Relaxed structures from a DFT study of Al(dmap)I2 adsorbed on Al/Ni-terminated NiAl(110)

They can include metastable forms and reference structures, such as a clean host or a free molecule. Learned potentials proposed many of the starting structures, and made any amorphous part.

A slab (Al57C5H12I2NNi56O), relaxed in rev-vdW-DF2 with the first 56 atoms held:
134
Lattice="14.112 0 0 -4.704 11.6418 0 0 0 25" pbc="T T F"
Ni 0 0 6
Ni 7.056 0 6
Al 4.704 0.832 6
Al 11.76 0.832 6
Ni 2.352 1.663 6
Ni 9.408 1.663 6
Al 0 2.495 6
Al 7.056 2.495 6
Ni 4.704 3.326 6
Ni 11.76 3.326 6
Al 2.352 4.158 6
Al 9.408 4.158 6
Ni 0 4.989 6
Ni 7.056 4.989 6
Al -2.352 5.821 6
Al 4.704 5.821 6
Ni 2.352 6.652 6
Ni 9.408 6.652 6
Al 0 7.484 6
Al 7.056 7.484 6
Ni -2.352 8.316 6
Ni 4.704 8.316 6
Al 2.352 9.147 6
Al 9.408 9.147 6
Ni 0 9.979 6
Ni 7.056 9.979 6
Al -2.352 10.81 6
Al 4.704 10.81 6
Ni 3.528 0 8.037
Ni 10.584 0 8.037
Al 1.176 0.832 8.037
Al 8.232 0.832 8.037
Ni 5.88 1.663 8.037
Ni 12.936 1.663 8.037
Al 3.528 2.495 8.037
Al 10.584 2.495 8.037
Ni 1.176 3.326 8.037
Ni 8.232 3.326 8.037
Al -1.176 4.158 8.037
Al 5.88 4.158 8.037
Ni 3.528 4.989 8.037
Ni 10.584 4.989 8.037
Al 1.176 5.821 8.037
Al 8.232 5.821 8.037
Ni -1.176 6.652 8.037
Ni 5.88 6.652 8.037
Al 3.528 7.484 8.037
Al 10.584 7.484 8.037
Ni 1.176 8.316 8.037
Ni 8.232 8.316 8.037
Al -1.176 9.147 8.037
Al 5.88 9.147 8.037
Ni -3.528 9.979 8.037
Ni 3.528 9.979 8.037
Al 1.176 10.81 8.037
Al 8.232 10.81 8.037
Ni 9.404 1.656 10.035
Ni 4.718 3.329 10.033
Ni 7.056 4.981 10.035
Ni 2.362 6.661 10.034
Al 7.043 7.469 10.047
Ni 4.696 8.313 10.045
Ni 0.015 9.98 10.036
Ni 7.035 9.969 10.028
Al -2.33 10.796 10.038
Ni 2.363 11.64 10.047
Ni 0.001 0.009 10.065
Al 4.72 0.832 10.063
Al 11.758 0.821 10.083
Ni 2.361 1.672 10.07
Al 0.011 2.486 10.07
Al 7.059 2.489 10.065
Ni 11.755 3.311 10.085
Al 2.368 4.161 10.079
Al 9.407 4.154 10.077
Ni 0.02 4.987 10.069
Al -2.346 5.822 10.051
Al 4.708 5.821 10.069
Ni 9.418 6.653 10.079
Al -0.004 7.479 10.084
Ni -2.375 8.281 10.105
Al 2.355 9.147 10.072
Al 9.392 9.145 10.061
Al 4.698 10.806 10.075
Ni -3.518 9.994 11.945
Ni 5.904 1.654 11.997
Ni 12.91 1.654 12.03
Ni 1.223 3.333 12.024
Ni 8.218 3.308 11.989
Ni 3.567 4.999 12.003
Ni 10.621 5.01 12.004
Ni 5.881 6.653 11.996
Ni 1.196 8.32 12.004
Ni 8.159 8.298 11.958
Ni 3.525 9.972 12.007
Ni -1.139 11.632 11.981
Ni 5.864 11.619 12.003
Al 1.249 0.755 12.132
Al -1.163 4.166 12.085
Ni -1.18 6.575 12.075
Al -1.159 9.14 12.124
Al 8.239 0.82 12.213
Al 3.59 2.494 12.166
Al 10.548 2.472 12.189
Al 5.892 4.156 12.207
Al 1.214 5.836 12.157
Al 8.216 5.8 12.175
Al 3.533 7.481 12.208
Al 5.859 9.144 12.208
Al 1.188 10.805 12.204
Al 8.219 10.765 12.161
Al 10.495 7.563 12.312
Al -2.196 6.051 14.203
O 10.643 7.382 14.216
I 0.172 2.283 14.279
H -3.549 9.398 14.646
H 0.433 7.64 14.687
H -1.324 9.006 14.883
C -3.373 8.446 15.189
I 10.864 4.023 15.498
C 0.178 7.225 15.672
C -1.91 8.486 15.659
H 0.618 6.222 15.758
N -1.302 7.123 15.81
H 8.671 8.405 15.752
C 9.651 8.275 16.235
H 0.586 7.872 16.467
H -1.799 9.051 16.6
H 9.665 7.275 16.691
H 9.752 9.035 17.025
C -1.586 6.58 17.166
H -1.132 5.587 17.262
H 11.449 6.481 17.325
H -1.158 7.258 17.922

A slab (Al57C5H12I2NNi56O), relaxed in rev-vdW-DF2 with the first 56 atoms held:
134
Lattice="14.112 0 0 -4.704 11.6418 0 0 0 25" pbc="T T F"
Ni 0 0 6
Ni 7.056 0 6
Al 4.704 0.832 6
Al 11.76 0.832 6
Ni 2.352 1.663 6
Ni 9.408 1.663 6
Al 0 2.495 6
Al 7.056 2.495 6
Ni 4.704 3.326 6
Ni 11.76 3.326 6
Al 2.352 4.158 6
Al 9.408 4.158 6
Ni 0 4.989 6
Ni 7.056 4.989 6
Al -2.352 5.821 6
Al 4.704 5.821 6
Ni 2.352 6.652 6
Ni 9.408 6.652 6
Al 0 7.484 6
Al 7.056 7.484 6
Ni -2.352 8.316 6
Ni 4.704 8.316 6
Al 2.352 9.147 6
Al 9.408 9.147 6
Ni 0 9.979 6
Ni 7.056 9.979 6
Al -2.352 10.81 6
Al 4.704 10.81 6
Ni 3.528 0 8.037
Ni 10.584 0 8.037
Al 1.176 0.832 8.037
Al 8.232 0.832 8.037
Ni 5.88 1.663 8.037
Ni 12.936 1.663 8.037
Al 3.528 2.495 8.037
Al 10.584 2.495 8.037
Ni 1.176 3.326 8.037
Ni 8.232 3.326 8.037
Al -1.176 4.158 8.037
Al 5.88 4.158 8.037
Ni 3.528 4.989 8.037
Ni 10.584 4.989 8.037
Al 1.176 5.821 8.037
Al 8.232 5.821 8.037
Ni -1.176 6.652 8.037
Ni 5.88 6.652 8.037
Al 3.528 7.484 8.037
Al 10.584 7.484 8.037
Ni 1.176 8.316 8.037
Ni 8.232 8.316 8.037
Al -1.176 9.147 8.037
Al 5.88 9.147 8.037
Ni -3.528 9.979 8.037
Ni 3.528 9.979 8.037
Al 1.176 10.81 8.037
Al 8.232 10.81 8.037
Ni 2.331 1.653 10.028
Ni 9.422 1.664 10.037
Al 7.078 2.48 10.039
Ni 11.771 3.325 10.047
Ni -0.004 4.982 10.035
Ni 9.423 6.655 10.033
Ni -2.352 8.307 10.035
Al 2.359 9.149 10.05
Ni 7.066 9.988 10.034
Al -2.364 10.795 10.048
Ni 9.4 11.639 10.045
Al 4.689 0.83 10.062
Al 11.762 0.832 10.073
Al -0.006 2.49 10.074
Ni 4.705 3.335 10.065
Al 2.35 4.147 10.083
Al 9.424 4.158 10.063
Ni 7.066 4.998 10.07
Al -2.349 5.815 10.065
Al 4.715 5.811 10.07
Ni 2.346 6.638 10.085
Al -0.001 7.481 10.077
Al 7.073 7.487 10.078
Ni 4.724 8.312 10.067
Al 9.412 9.147 10.069
Ni 0.011 9.979 10.078
Al 4.7 10.805 10.084
Ni 2.329 11.607 10.107
Ni 5.89 1.678 11.948
Ni 10.604 0.004 12.005
Ni 12.933 1.656 12.007
Ni 1.16 3.304 12.003
Ni 8.268 3.316 11.982
Ni 3.502 4.979 12.029
Ni 10.608 4.98 11.997
Ni -1.191 6.633 11.988
Ni 5.929 6.658 12.023
Ni 1.217 8.337 12.003
Ni 8.271 8.325 12.003
Ni -3.527 9.979 11.996
Ni -1.248 11.624 11.959
Al 8.249 0.824 12.126
Al 5.952 4.082 12.132
Al 3.544 7.491 12.084
Ni 3.521 9.9 12.074
Al 1.155 0.829 12.208
Al 3.516 2.45 12.162
Al 10.597 2.489 12.204
Al -1.169 4.146 12.213
Al 1.14 5.797 12.19
Al 8.294 5.82 12.167
Al 10.596 7.482 12.207
Al -1.192 9.127 12.173
Al 5.918 9.162 12.154
Al 8.238 10.806 12.208
Al 1.087 10.891 12.316
Al 2.482 9.343 14.194
O 1.236 10.699 14.221
I 4.867 5.624 14.281
H 5.911 1.073 14.658
H 5.146 10.865 14.7
H 8.126 0.624 14.894
C 6.064 0.115 15.197
I 1.4 7.316 15.474
C 7.527 0.116 15.667
C 4.878 10.445 15.679
H 3.995 0.125 15.761
H 5.292 9.429 15.755
N 3.396 10.379 15.812
C 0.267 11.61 16.243
H 5.3 11.071 16.483
H 7.652 0.673 16.611
H 0.255 10.609 16.695
H 5.092 0.722 17.036
C 3.094 9.834 17.162
H 3.526 8.83 17.254
H 2.014 9.758 17.316
H 3.533 10.498 17.925

A slab (Al57C5H12I2NNi56O), relaxed in rev-vdW-DF2 with the first 56 atoms held:
134
Lattice="14.112 0 0 -4.704 11.6418 0 0 0 25" pbc="T T F"
Ni 0 0 6
Ni 7.056 0 6
Al 4.704 0.832 6
Al 11.76 0.832 6
Ni 2.352 1.663 6
Ni 9.408 1.663 6
Al 0 2.495 6
Al 7.056 2.495 6
Ni 4.704 3.326 6
Ni 11.76 3.326 6
Al 2.352 4.158 6
Al 9.408 4.158 6
Ni 0 4.989 6
Ni 7.056 4.989 6
Al -2.352 5.821 6
Al 4.704 5.821 6
Ni 2.352 6.652 6
Ni 9.408 6.652 6
Al 0 7.484 6
Al 7.056 7.484 6
Ni -2.352 8.316 6
Ni 4.704 8.316 6
Al 2.352 9.147 6
Al 9.408 9.147 6
Ni 0 9.979 6
Ni 7.056 9.979 6
Al -2.352 10.81 6
Al 4.704 10.81 6
Ni 3.528 0 8.037
Ni 10.584 0 8.037
Al 1.176 0.832 8.037
Al 8.232 0.832 8.037
Ni 5.88 1.663 8.037
Ni 12.936 1.663 8.037
Al 3.528 2.495 8.037
Al 10.584 2.495 8.037
Ni 1.176 3.326 8.037
Ni 8.232 3.326 8.037
Al -1.176 4.158 8.037
Al 5.88 4.158 8.037
Ni 3.528 4.989 8.037
Ni 10.584 4.989 8.037
Al 1.176 5.821 8.037
Al 8.232 5.821 8.037
Ni -1.176 6.652 8.037
Ni 5.88 6.652 8.037
Al 3.528 7.484 8.037
Al 10.584 7.484 8.037
Ni 1.176 8.316 8.037
Ni 8.232 8.316 8.037
Al -1.176 9.147 8.037
Al 5.88 9.147 8.037
Ni -3.528 9.979 8.037
Ni 3.528 9.979 8.037
Al 1.176 10.81 8.037
Al 8.232 10.81 8.037
Ni 7.061 0.004 10.039
Ni 9.404 1.656 10.035
Ni 4.714 3.339 10.034
Ni 7.05 4.987 10.044
Ni 9.396 6.63 10.036
Ni 2.36 6.664 10.047
Ni 4.707 8.32 10.04
Al 9.4 9.132 10.049
Ni 7.047 9.972 10.04
Ni 14.095 0.001 10.059
Al 4.717 0.845 10.052
Al 11.755 0.828 10.089
Ni 2.349 1.683 10.061
Al -0.006 2.494 10.07
Al 7.058 2.496 10.073
Ni 11.757 3.315 10.072
Al 9.395 4.144 10.06
Al 2.355 4.161 10.081
Ni -0.006 4.991 10.086
Al 4.712 5.83 10.062
Al 11.749 5.83 10.055
Al 0.005 7.488 10.058
Al 7.054 7.482 10.073
Ni -2.313 8.323 10.103
Al 2.356 9.158 10.064
Ni -0.01 9.982 10.083
Al -2.349 10.808 10.061
Al 4.702 10.809 10.07
Ni 3.562 0.039 11.966
Ni 5.889 1.671 11.998
Ni 12.926 1.652 12.038
Ni 1.191 3.32 12.024
Ni 8.217 3.327 12.004
Ni 3.562 5.015 11.987
Ni 10.539 4.974 11.982
Ni -1.133 6.639 12.035
Ni 5.878 6.654 12
Ni 1.18 8.321 11.975
Ni 8.225 8.306 12.001
Ni -3.565 9.961 11.964
Ni 3.529 9.979 11.999
Ni 5.856 11.624 12.003
Al 1.228 0.754 12.119
Al -1.236 4.221 12.128
Al 10.576 7.472 12.11
Al 8.229 0.831 12.205
Al 3.562 2.516 12.181
Al 10.542 2.479 12.176
Al 5.883 4.163 12.21
Al 1.214 5.824 12.161
Al 8.215 5.82 12.198
Al 3.542 7.5 12.196
Al 5.877 9.142 12.207
Al 1.197 10.827 12.186
Al 8.21 10.783 12.181
Al -1.199 9.225 12.347
I -0.067 2.621 14.3
Al -0.656 7.16 14.25
O -1.063 8.961 14.264
H 10.706 5.807 14.645
H -2.698 10.14 14.703
H 10.509 8.067 14.86
C -2.014 9.452 15.238
I 1.536 6.519 15.516
C 11.152 5.807 15.65
C -2.87 8.249 15.664
H 11.748 4.891 15.764
N -2.071 6.989 15.818
H -0.847 11.14 15.86
C -1.279 10.236 16.313
H 10.354 5.823 16.411
H 10.681 8.453 16.591
H -0.454 9.663 16.757
H -1.973 10.546 17.11
C -1.491 6.916 17.187
H -0.935 5.978 17.296
H -0.802 7.746 17.362
H -2.309 6.95 17.926

A slab (Al57C5H12I2NNi56O), relaxed in rev-vdW-DF2 with the first 56 atoms held:
134
Lattice="14.112 0 0 -4.704 11.6418 0 0 0 25" pbc="T T F"
Ni 0 0 6
Ni 7.056 0 6
Al 4.704 0.832 6
Al 11.76 0.832 6
Ni 2.352 1.663 6
Ni 9.408 1.663 6
Al 0 2.495 6
Al 7.056 2.495 6
Ni 4.704 3.326 6
Ni 11.76 3.326 6
Al 2.352 4.158 6
Al 9.408 4.158 6
Ni 0 4.989 6
Ni 7.056 4.989 6
Al -2.352 5.821 6
Al 4.704 5.821 6
Ni 2.352 6.652 6
Ni 9.408 6.652 6
Al 0 7.484 6
Al 7.056 7.484 6
Ni -2.352 8.316 6
Ni 4.704 8.316 6
Al 2.352 9.147 6
Al 9.408 9.147 6
Ni 0 9.979 6
Ni 7.056 9.979 6
Al -2.352 10.81 6
Al 4.704 10.81 6
Ni 3.528 0 8.037
Ni 10.584 0 8.037
Al 1.176 0.832 8.037
Al 8.232 0.832 8.037
Ni 5.88 1.663 8.037
Ni 12.936 1.663 8.037
Al 3.528 2.495 8.037
Al 10.584 2.495 8.037
Ni 1.176 3.326 8.037
Ni 8.232 3.326 8.037
Al -1.176 4.158 8.037
Al 5.88 4.158 8.037
Ni 3.528 4.989 8.037
Ni 10.584 4.989 8.037
Al 1.176 5.821 8.037
Al 8.232 5.821 8.037
Ni -1.176 6.652 8.037
Ni 5.88 6.652 8.037
Al 3.528 7.484 8.037
Al 10.584 7.484 8.037
Ni 1.176 8.316 8.037
Ni 8.232 8.316 8.037
Al -1.176 9.147 8.037
Al 5.88 9.147 8.037
Ni -3.528 9.979 8.037
Ni 3.528 9.979 8.037
Al 1.176 10.81 8.037
Al 8.232 10.81 8.037
Al 11.756 0.824 10.048
Ni 2.35 1.657 10.049
Al 7.061 2.49 10.047
Ni -0.003 4.984 10.025
Ni 7.051 4.992 10.04
Al -2.345 5.82 10.049
Ni 9.411 6.66 10.038
Ni -2.355 8.314 10.031
Ni 7.051 9.984 10.038
Ni -0.005 0.01 10.07
Al 4.7 0.842 10.061
Ni 9.448 1.673 10.088
Al -0.002 2.499 10.072
Ni 4.701 3.323 10.054
Ni 11.74 3.313 10.074
Al 2.35 4.155 10.061
Al 9.403 4.167 10.07
Al 4.707 5.813 10.064
Ni 2.345 6.662 10.067
Al -0.002 7.479 10.084
Al 7.055 7.483 10.059
Ni 4.695 8.331 10.064
Al 2.353 9.148 10.078
Al 9.409 9.14 10.061
Ni 0.008 9.969 10.068
Al -2.352 10.807 10.053
Al 4.714 10.818 10.106
Ni 2.365 11.627 10.066
Ni 12.897 1.625 11.986
Ni 5.891 1.692 11.989
Ni 1.188 3.313 11.988
Ni 8.199 3.335 11.974
Ni 3.518 4.964 11.995
Ni 10.597 5.039 11.964
Ni -1.204 6.631 11.995
Ni 5.905 6.649 11.996
Ni 1.161 8.289 12.029
Ni 8.241 8.278 11.987
Ni -3.519 9.978 11.976
Ni 3.543 9.969 12.05
Ni -1.202 11.638 11.983
Ni 10.698 0.015 12.077
Al 8.255 0.847 12.126
Al 3.58 7.406 12.127
Al 8.262 10.732 12.145
Al 1.121 10.892 12.132
Al 1.177 0.827 12.223
Al 3.531 2.481 12.203
Al -1.162 4.151 12.171
Al 5.872 4.169 12.2
Al 1.156 5.785 12.177
Al 8.243 5.807 12.199
Al 10.585 7.497 12.204
Al -1.205 9.137 12.17
Al 5.915 9.141 12.161
Al 10.539 2.605 12.342
Al 11.731 0.843 14.158
O 10.763 2.413 14.263
I 2.215 9.233 14.306
H 8.776 2.838 14.632
H 8.77 0.58 14.91
H 5.082 10.223 14.87
C 9.669 2.512 15.205
I 0.01 0.82 15.331
C 9.368 1.084 15.688
H 10.022 4.558 15.734
C 5.574 10.459 15.822
N 10.611 0.266 15.857
H 6.502 9.877 15.903
C 9.977 3.582 16.239
H 8.784 1.08 16.624
H 10.942 3.424 16.738
H 4.905 10.202 16.66
H 9.182 3.622 17
C 11.237 0.555 17.175
H 11.598 1.586 17.215
H 7.385 11.526 17.326
H 10.491 0.392 17.971

A slab (Al57C5H12I2NNi56O), relaxed in rev-vdW-DF2 with the first 56 atoms held:
134
Lattice="14.112 0 0 -4.704 11.6418 0 0 0 25" pbc="T T F"
Ni 0 0 6
Ni 7.056 0 6
Al 4.704 0.832 6
Al 11.76 0.832 6
Ni 2.352 1.663 6
Ni 9.408 1.663 6
Al 0 2.495 6
Al 7.056 2.495 6
Ni 4.704 3.326 6
Ni 11.76 3.326 6
Al 2.352 4.158 6
Al 9.408 4.158 6
Ni 0 4.989 6
Ni 7.056 4.989 6
Al -2.352 5.821 6
Al 4.704 5.821 6
Ni 2.352 6.652 6
Ni 9.408 6.652 6
Al 0 7.484 6
Al 7.056 7.484 6
Ni -2.352 8.316 6
Ni 4.704 8.316 6
Al 2.352 9.147 6
Al 9.408 9.147 6
Ni 0 9.979 6
Ni 7.056 9.979 6
Al -2.352 10.81 6
Al 4.704 10.81 6
Ni 3.528 0 8.037
Ni 10.584 0 8.037
Al 1.176 0.832 8.037
Al 8.232 0.832 8.037
Ni 5.88 1.663 8.037
Ni 12.936 1.663 8.037
Al 3.528 2.495 8.037
Al 10.584 2.495 8.037
Ni 1.176 3.326 8.037
Ni 8.232 3.326 8.037
Al -1.176 4.158 8.037
Al 5.88 4.158 8.037
Ni 3.528 4.989 8.037
Ni 10.584 4.989 8.037
Al 1.176 5.821 8.037
Al 8.232 5.821 8.037
Ni -1.176 6.652 8.037
Ni 5.88 6.652 8.037
Al 3.528 7.484 8.037
Al 10.584 7.484 8.037
Ni 1.176 8.316 8.037
Ni 8.232 8.316 8.037
Al -1.176 9.147 8.037
Al 5.88 9.147 8.037
Ni -3.528 9.979 8.037
Ni 3.528 9.979 8.037
Al 1.176 10.81 8.037
Al 8.232 10.81 8.037
Ni 0.005 0.006 10.044
Ni 2.348 1.672 10.045
Ni 4.702 3.321 10.043
Ni 7.06 4.984 10.043
Ni 2.346 6.682 10.041
Ni 0.016 9.961 10.042
Al 4.696 0.829 10.054
Al 11.758 0.831 10.075
Ni 9.404 1.638 10.07
Al 0.01 2.49 10.056
Al 7.048 2.503 10.052
Ni 11.763 3.344 10.057
Al 2.353 4.167 10.054
Al 9.415 4.16 10.077
Ni -0.013 4.997 10.06
Al -2.351 5.826 10.075
Al 4.705 5.813 10.059
Ni 9.419 6.654 10.068
Al -0.009 7.48 10.071
Al 7.057 7.473 10.054
Ni -2.34 8.31 10.07
Ni 4.689 8.327 10.061
Al 2.364 9.16 10.089
Al 9.403 9.164 10.057
Ni 7.035 9.985 10.073
Al -2.346 10.813 10.055
Al 4.683 10.798 10.119
Ni 2.361 11.63 10.076
Ni 3.494 0.023 11.984
Ni 5.852 1.685 11.98
Ni 12.959 1.665 11.991
Ni 1.2 3.331 11.991
Ni 8.218 3.335 11.988
Ni 3.534 4.956 11.989
Ni 10.578 5.002 12.035
Ni 5.886 6.62 11.997
Ni -1.167 6.668 12.044
Ni 1.167 8.312 12.036
Ni 8.231 8.316 11.987
Ni -3.506 10.009 11.992
Ni 5.926 11.636 12.037
Al 8.163 0.907 12.139
Al 10.588 2.502 12.138
Al -1.119 4.092 12.142
Al 1.207 5.818 12.128
Al 3.561 7.406 12.123
Al 10.544 7.567 12.135
Al 5.913 9.07 12.123
Al 1.101 10.868 12.138
Al 1.171 0.848 12.21
Al 3.525 2.493 12.205
Al 5.88 4.151 12.202
Al 8.212 5.822 12.18
Al -1.163 9.187 12.188
Ni 3.433 9.886 12.227
Al 8.27 10.807 12.181
Al 1.96 8.826 14.107
I -2.297 5.785 14.328
I 4.676 11.104 14.333
H 2.712 5.665 14.787
H 4.458 7.255 15.237
H 1.02 6.016 15.251
O 1.438 9.995 15.294
C 2.071 6.114 15.559
N 2.414 7.548 15.72
C 3.856 7.655 16.066
H 4.13 8.705 16.229
H 2.222 5.582 16.513
H 0.532 7.797 16.616
C 1.57 9.681 16.664
C 1.561 8.154 16.789
H 4.065 7.077 16.981
H 2.538 10.079 17.041
H -0.53 9.947 17.1
H 0.468 11.401 17.346
C 0.442 10.31 17.467
H 1.897 7.801 17.78
H 0.533 10.073 18.538

A slab (Al57C5H12I2NNi56O), relaxed in rev-vdW-DF2 with the first 56 atoms held:
134
Lattice="14.112 0 0 -4.704 11.6418 0 0 0 25" pbc="T T F"
Ni 0 0 6
Ni 7.056 0 6
Al 4.704 0.832 6
Al 11.76 0.832 6
Ni 2.352 1.663 6
Ni 9.408 1.663 6
Al 0 2.495 6
Al 7.056 2.495 6
Ni 4.704 3.326 6
Ni 11.76 3.326 6
Al 2.352 4.158 6
Al 9.408 4.158 6
Ni 0 4.989 6
Ni 7.056 4.989 6
Al -2.352 5.821 6
Al 4.704 5.821 6
Ni 2.352 6.652 6
Ni 9.408 6.652 6
Al 0 7.484 6
Al 7.056 7.484 6
Ni -2.352 8.316 6
Ni 4.704 8.316 6
Al 2.352 9.147 6
Al 9.408 9.147 6
Ni 0 9.979 6
Ni 7.056 9.979 6
Al -2.352 10.81 6
Al 4.704 10.81 6
Ni 3.528 0 8.037
Ni 10.584 0 8.037
Al 1.176 0.832 8.037
Al 8.232 0.832 8.037
Ni 5.88 1.663 8.037
Ni 12.936 1.663 8.037
Al 3.528 2.495 8.037
Al 10.584 2.495 8.037
Ni 1.176 3.326 8.037
Ni 8.232 3.326 8.037
Al -1.176 4.158 8.037
Al 5.88 4.158 8.037
Ni 3.528 4.989 8.037
Ni 10.584 4.989 8.037
Al 1.176 5.821 8.037
Al 8.232 5.821 8.037
Ni -1.176 6.652 8.037
Ni 5.88 6.652 8.037
Al 3.528 7.484 8.037
Al 10.584 7.484 8.037
Ni 1.176 8.316 8.037
Ni 8.232 8.316 8.037
Al -1.176 9.147 8.037
Al 5.88 9.147 8.037
Ni -3.528 9.979 8.037
Ni 3.528 9.979 8.037
Al 1.176 10.81 8.037
Al 8.232 10.81 8.037
Ni 0.002 0.01 10.037
Ni 7.055 0.001 10.036
Al 4.715 0.831 10.048
Al -0.005 2.494 10.045
Ni -0.006 4.995 10.029
Al 4.708 5.81 10.046
Ni 2.354 6.653 10.035
Ni -2.347 8.326 10.032
Ni 4.707 8.305 10.05
Al 11.764 0.822 10.063
Ni 2.372 1.68 10.071
Ni 9.398 1.676 10.065
Al 7.046 2.484 10.106
Ni 4.68 3.289 10.091
Ni 11.746 3.339 10.064
Al 2.346 4.167 10.069
Al 9.404 4.159 10.078
Ni 7.065 4.971 10.064
Al -2.352 5.829 10.084
Ni 9.416 6.647 10.072
Al 0.001 7.484 10.06
Al 7.051 7.491 10.062
Al 2.359 9.139 10.063
Al 9.412 9.153 10.058
Ni -0.011 9.986 10.073
Ni 7.06 9.976 10.051
Al -2.356 10.818 10.072
Al 4.708 10.806 10.06
Ni 3.579 0.026 11.987
Ni 12.96 1.668 11.987
Ni 1.131 3.333 11.958
Ni 3.53 5.022 11.973
Ni 10.605 4.998 12.029
Ni 5.85 6.645 11.987
Ni -1.147 6.678 11.995
Ni 1.171 8.296 11.983
Ni 8.245 8.341 11.989
Ni -3.528 9.983 11.987
Ni 3.559 9.952 11.989
Ni 5.881 11.611 11.997
Ni 5.832 1.557 12.079
Al 10.635 2.417 12.127
Ni 8.235 3.306 12.051
Al 5.857 4.137 12.126
Al 8.172 5.901 12.132
Al 1.242 10.751 12.144
Al 1.181 0.825 12.172
Al 8.23 0.792 12.161
Al -1.159 4.174 12.178
Al 1.179 5.813 12.202
Al 3.517 7.484 12.203
Al 10.607 7.517 12.17
Al -1.177 9.146 12.223
Al 5.893 9.13 12.2
Al 8.241 10.822 12.198
Al 3.44 2.572 12.344
Al 4.707 0.871 14.16
O 3.546 2.305 14.265
I 9.368 4.322 14.307
H 3.807 4.32 14.628
H 7.486 1.949 14.88
H 5.937 3.575 14.912
C 3.816 3.372 15.204
I -0.767 10.248 15.328
C 5.262 3.18 15.69
H 1.769 3.724 15.73
C 7.096 1.568 15.832
H 7.337 0.499 15.917
N 5.619 1.736 15.861
C 2.703 3.443 16.237
H 5.459 3.731 16.626
H 7.558 2.116 16.67
H 2.53 2.483 16.741
H 2.93 4.209 16.994
H 4.04 1.246 17.213
C 5.133 1.244 17.178
H 5.48 0.217 17.332
H 5.531 1.894 17.974

A slab (Al57C5H12I2NNi56O), relaxed in rev-vdW-DF2 with the first 56 atoms held:
134
Lattice="14.112 0 0 -4.704 11.6418 0 0 0 25" pbc="T T F"
Ni 0 0 6
Ni 7.056 0 6
Al 4.704 0.832 6
Al 11.76 0.832 6
Ni 2.352 1.663 6
Ni 9.408 1.663 6
Al 0 2.495 6
Al 7.056 2.495 6
Ni 4.704 3.326 6
Ni 11.76 3.326 6
Al 2.352 4.158 6
Al 9.408 4.158 6
Ni 0 4.989 6
Ni 7.056 4.989 6
Al -2.352 5.821 6
Al 4.704 5.821 6
Ni 2.352 6.652 6
Ni 9.408 6.652 6
Al 0 7.484 6
Al 7.056 7.484 6
Ni -2.352 8.316 6
Ni 4.704 8.316 6
Al 2.352 9.147 6
Al 9.408 9.147 6
Ni 0 9.979 6
Ni 7.056 9.979 6
Al -2.352 10.81 6
Al 4.704 10.81 6
Ni 3.528 0 8.037
Ni 10.584 0 8.037
Al 1.176 0.832 8.037
Al 8.232 0.832 8.037
Ni 5.88 1.663 8.037
Ni 12.936 1.663 8.037
Al 3.528 2.495 8.037
Al 10.584 2.495 8.037
Ni 1.176 3.326 8.037
Ni 8.232 3.326 8.037
Al -1.176 4.158 8.037
Al 5.88 4.158 8.037
Ni 3.528 4.989 8.037
Ni 10.584 4.989 8.037
Al 1.176 5.821 8.037
Al 8.232 5.821 8.037
Ni -1.176 6.652 8.037
Ni 5.88 6.652 8.037
Al 3.528 7.484 8.037
Al 10.584 7.484 8.037
Ni 1.176 8.316 8.037
Ni 8.232 8.316 8.037
Al -1.176 9.147 8.037
Al 5.88 9.147 8.037
Ni -3.528 9.979 8.037
Ni 3.528 9.979 8.037
Al 1.176 10.81 8.037
Al 8.232 10.81 8.037
Ni 14.097 0.019 10.021
Ni 2.353 1.669 10.041
Ni 4.707 3.323 10.046
Ni 2.368 6.654 10.033
Ni 4.703 8.311 10.041
Al 9.402 9.146 10.046
Ni 0.009 9.981 10.041
Ni 7.047 9.978 10.024
Ni 2.34 11.635 10.042
Al 4.699 0.83 10.074
Al 11.752 0.831 10.065
Ni 9.399 1.664 10.068
Al 0 2.502 10.065
Al 7.046 2.487 10.064
Ni 11.74 3.341 10.062
Al 2.356 4.159 10.072
Al 9.407 4.153 10.073
Ni 0.004 5 10.056
Ni 7.063 4.99 10.055
Al -2.347 5.829 10.069
Al 4.71 5.814 10.061
Ni 9.418 6.628 10.089
Al 0.012 7.494 10.067
Al 7.06 7.484 10.07
Ni -2.351 8.315 10.121
Al 2.361 9.15 10.06
Al -2.35 10.82 10.057
Al 4.695 10.806 10.063
Ni -3.58 10.03 11.927
Ni 3.519 0 12.004
Ni 12.935 1.645 11.978
Ni 5.876 1.651 12
Ni 1.187 3.314 12.001
Ni 8.217 3.302 11.982
Ni 3.558 4.985 11.993
Ni -1.067 6.566 11.976
Ni 5.879 6.64 11.979
Ni 1.21 8.334 11.98
Ni 8.253 8.324 11.981
Ni 3.534 9.968 11.997
Ni 5.863 11.625 11.983
Al -1.164 4.111 12.148
Ni 10.599 4.972 12.052
Al 1.171 0.836 12.194
Al 8.211 0.806 12.185
Al 3.531 2.493 12.2
Al 10.595 2.464 12.216
Al 5.88 4.14 12.201
Al 1.243 5.807 12.178
Al 8.229 5.819 12.237
Al 3.542 7.478 12.205
Al 10.581 7.488 12.229
Al 5.886 9.139 12.192
Al -1.176 9.175 12.183
Al 1.169 10.801 12.218
Al 8.211 10.81 12.196
O -2.065 7.957 13.447
Al 10.437 4.862 14.344
H -0.598 6.253 14.563
H -0.811 4.028 14.935
C -1.755 7.989 14.876
H -0.834 8.603 14.942
H -2.974 9.721 15.198
I 8.246 6.102 15.292
I 9.929 2.446 15.355
C -1.259 6.631 15.363
H 10.285 8.199 15.534
C -2.86 8.713 15.624
N -2.163 5.482 15.746
C -1.221 4.326 15.912
H -0.623 6.818 16.248
H 12.36 3.476 16.351
H -0.39 4.629 16.57
H -2.601 8.814 16.689
H 10.689 6.611 17.049
C 11.341 5.735 17.085
H 10.746 4.861 17.377
H -1.968 5.895 17.824
